Relaxed crystal structures

NaCoSi2O6 (C2/c), relaxed in r2SCAN:
{"group": "C2/c", "cell": {"a": 9.415, "b": 8.526, "c": 5.209, "beta": 107.9}, "sites": [["Na", "4e", 0, 0.2997, 0.25], ["Co", "4e", 0, 0.9141, 0.25], ["Si", "8f", 0.293, 0.0945, 0.227], ["O", "8f", 0.1097, 0.0803, 0.1307], ["O", "8f", 0.3612, 0.2657, 0.3056], ["O", "8f", 0.3548, 0.0118, 0.0012]]}

NaB2AsO6 (P-31c), relaxed in r2SCAN:
{"group": "P-31c", "cell": {"a": 4.627, "c": 10.604}, "sites": [["Na", "2c", "1/3", "2/3", 0.25], ["As", "2b", 0, 0, 0], ["B", "4f", "1/3", "2/3", 0.9071], ["O", "12i", 0.9364, 0.2852, 0.1004]]}

NaB2AsO6 (C2/c), relaxed in r2SCAN:
{"group": "C2/c", "cell": {"a": 8.933, "b": 8.018, "c": 4.832, "beta": 106.71}, "sites": [["Na", "4e", 0, 0.328, 0.25], ["As", "4e", 0, 0.8847, 0.25], ["B", "8f", 0.3003, 0.0774, 0.2221], ["O", "8f", 0.1129, 0.0765, 0.1301], ["O", "8f", 0.3607, 0.2498, 0.314], ["O", "8f", 0.3456, 0.0249, -0.0227]]}

NaB2AsO6 (P1), relaxed in r2SCAN:
{"group": "P1", "cell": {"a": 8.233, "b": 4.431, "c": 7.004, "alpha": 89.67, "beta": 120.3, "gamma": 90.65}, "sites": [["Na", "1a", 0.32, 0.35, 0.38], ["Na", "1a", 0.6912, 0.8394, 0.3485], ["As", "1a", 0.214, 0.9262, -0.0251], ["B", "1a", 0.958, 0.4169, 0.7656], ["B", "1a", 0.1263, 0.8351, 0.4686], ["B", "1a", 0.9464, 0.3306, 0.3929], ["B", "1a", 0.4423, 0.8962, 0.7882], ["As", "1a", 0.689, 0.3876, -0.0768], ["O", "1a", 0.3418, 0.8174, 0.2339], ["O", "1a", 0.5489, 0.124, 0.7311], ["O", "1a", 0.8126, 0.5444, 0.8143], ["O", "1a", 0.0715, 0.2132, -0.0414], ["O", "1a", -0.0211, 0.6409, 0.3517], ["O", "1a", 0.8724, 0.3002, 0.5455], ["O", "1a", 0.0771, 0.6753, 0.7768], ["O", "1a", 1.1048, 1.1405, 0.4525], ["O", "1a", 0.3081, 0.7337, 0.5985], ["O", "1a", 0.7862, 0.2125, 0.1694], ["O", "1a", 0.5741, 0.6783, 0.9573], ["O", "1a", 0.3643, 0.0746, -0.1014]]}

KB2AsO6 (P1), no spin, relaxed in r2SCAN:
{"group": "P1", "cell": {"a": 8.089, "b": 4.598, "c": 7.298, "alpha": 89.29, "beta": 118.97, "gamma": 90.08}, "sites": [["K", "1a", 0.32, 0.35, 0.38], ["K", "1a", 0.6375, 0.8468, 0.3546], ["As", "1a", 0.1424, 0.8383, -0.055], ["B", "1a", 0.9076, 0.3401, 0.7355], ["B", "1a", 0.0988, 0.8581, 0.4721], ["B", "1a", 0.9161, 0.3546, 0.3894], ["B", "1a", 0.4086, 0.8243, 0.8006], ["As", "1a", 0.661, 0.3306, -0.0718], ["O", "1a", 0.3208, 0.6874, -0.0864], ["O", "1a", 0.7763, 0.1994, 0.805], ["O", "1a", 0.9415, 0.6413, 0.8156], ["O", "1a", 0.0891, 0.1771, -0.1646], ["O", "1a", 0.2316, 0.8494, 0.2001], ["O", "1a", 0.816, 0.3419, 0.5115], ["O", "1a", 0.0675, 0.5648, 0.4689], ["O", "1a", 0.9639, 1.0614, 0.3565], ["O", "1a", 0.2801, 0.9543, 0.6065], ["O", "1a", 0.7724, 0.4761, 0.1676], ["O", "1a", 0.5212, 0.5976, 0.7621], ["O", "1a", 0.5393, 0.0468, -0.0484]]}

NaB2AsO6 (P1), relaxed in r2SCAN:
{"group": "P1", "cell": {"a": 7.953, "b": 4.471, "c": 6.551, "alpha": 94.95, "beta": 99.52, "gamma": 91.54}, "sites": [["Na", "1a", 0.32, 0.35, 0.38], ["Na", "1a", 0.6823, 0.8208, 0.489], ["As", "1a", 0.0317, 0.8605, -0.0042], ["B", "1a", 0.8323, 0.3677, 0.8445], ["B", "1a", 0.0985, 0.8425, 0.4414], ["B", "1a", 0.9549, 0.3321, 0.5158], ["B", "1a", 0.3051, 0.8403, 0.7782], ["As", "1a", 0.5065, 0.3778, 0.9564], ["O", "1a", 0.1611, 0.6847, 0.8495], ["O", "1a", 0.6744, 0.2097, 0.8647], ["O", "1a", 0.8489, 0.6526, 0.9824], ["O", "1a", 0.9842, 0.1996, 0.9206], ["O", "1a", 0.148, 0.9058, 0.2349], ["O", "1a", 0.8337, 0.4364, 0.6317], ["O", "1a", 0.0546, 0.5184, 0.4281], ["O", "1a", 0.9569, 0.0237, 0.4823], ["O", "1a", 0.2592, 0.9319, 0.5762], ["O", "1a", 0.5357, 0.5207, 0.2004], ["O", "1a", 0.4409, 0.6114, 0.7656], ["O", "1a", 0.3638, 0.0852, 0.9423]]}
